Relaxed surfaces of YLa3O6 (Ia-3)

Miller indices refer to the conventional cell with roughly a = 11.2 Å. A slab's termination, or an adsorbate's site, needn't be the most stable one. Unless it was free, the lattice is the bulk crystal's, which may come from another functional.

A (110) slab (36 La, 72 O and 12 Y atoms), relaxed in r2SCAN with the first 50 atoms held:
120
Lattice="9.6677 0 0 -3.2226 9.1148 0 0 0 37.9056" pbc="T T F"
O 6.989 6.619 14.052
La 1.817 2.133 14.243
O 4.267 2.239 14.238
O 7.133 0.107 14.298
O 6.989 3.474 15.747
La -1.406 7.83 15.714
O -0.544 5.536 15.807
O 4.267 5.93 15.877
La 8.262 1.43 15.965
La 1.817 5.987 15.965
O 2.178 3.611 16.123
O 0.946 8.278 16.054
O 0.946 0.911 16.183
La 4.628 3.563 16.217
O 4.169 9.04 17.632
La 7.851 4.703 17.687
O 7.133 7.048 17.692
O 3.911 1.96 17.878
Y 1.611 2.279 17.939
Y 4.834 6.836 17.939
O -0.688 2.598 17.999
O 5.499 4.632 18.245
O 2.534 6.624 18.185
La 1.817 8.97 18.19
La 8.262 0.994 19.66
O 2.276 3.646 19.694
O 1.044 0.946 19.754
O -0.946 5.394 19.824
La 4.628 3.128 19.912
La -1.817 7.685 19.912
O 5.401 7.742 20
O 5.901 1.083 20.13
O 0.544 8.136 20.07
La 1.406 5.842 20.164
O 8.623 2.319 21.639
La 1.406 2.424 21.634
O 5.757 4.45 21.579
O 2.679 7.053 21.825
Y 4.834 0 21.885
O 3.767 2.062 21.946
Y -1.611 4.557 21.885
La 5.039 6.691 22.137
O -2.178 6.796 22.132
O 0.688 4.665 22.192
La 5.039 3.273 23.607
O 0.544 8.032 23.641
O 5.901 0.979 23.701
O 1.044 1.373 23.771
La 8.262 1.43 23.859
La 1.817 5.987 23.859
La 5.079 3.308 7.922
O 1.009 1.394 8.001
O 5.904 1.144 8.085
La 8.281 1.449 8.146
O 0.406 7.62 8.094
La 1.923 5.953 8.161
O 7.22 3.663 8.308
O 4.171 5.398 8.356
La -1.875 8.215 8.35
O 5.419 8.37 8.533
O 0.981 4.501 9.627
La 4.63 0.102 9.694
O 3.906 2.51 9.733
Y 1.604 2.282 9.979
O 7.146 6.541 9.978
Y 4.881 6.835 10.004
O 2.555 7.095 10.034
O 2.216 0.098 10.289
O -0.679 2.108 10.294
La -1.415 4.459 10.277
La 1.826 5.545 11.786
O 5.522 8.202 11.835
O 5.473 0.795 11.892
O 4.256 5.487 11.884
La 4.629 3.114 11.999
La -1.808 7.702 12.019
O 2.173 3.194 12.082
La 7.845 1.274 12.247
O 6.981 3.59 12.167
O -0.534 5.641 12.24
O 2.167 6.877 13.733
La 4.64 6.975 13.74
O -0.681 9.014 13.677
O -0.548 2.496 13.919
Y 8.053 4.553 13.985
Y 1.616 9.113 13.98
O 7.398 3.735 23.93
O 5.401 8.175 24.034
O 4.185 5.479 24.102
La -1.819 8.111 24.153
O 0.942 4.481 25.524
La 4.63 0.156 25.582
O 3.895 2.501 25.577
Y 1.606 2.264 25.834
O 7.112 6.533 25.832
Y 4.829 6.863 25.857
O 2.53 7.173 25.886
La -1.39 4.425 26.01
O -0.683 2.066 26.101
O 2.263 0.066 26.177
La 1.823 5.594 27.579
O 5.58 0.918 27.663
O 4.238 5.547 27.652
O 5.472 8.203 27.707
La 4.654 3.197 27.795
O 2.184 3.137 27.915
O 7.049 3.592 27.95
O -0.563 5.676 28.004
La -1.845 7.715 27.963
La 7.97 1.329 28.251
O 2.545 0.043 29.43
O 2.129 7.037 29.352
Y -1.597 4.603 29.515
Y 4.909 0.099 29.559
La 4.546 7.045 29.553
O -0.384 2.761 29.759
O 6.8 6.334 29.774
La 1.932 2.12 29.936
O 4.229 2.292 29.91
O 7.067 0.078 30.011
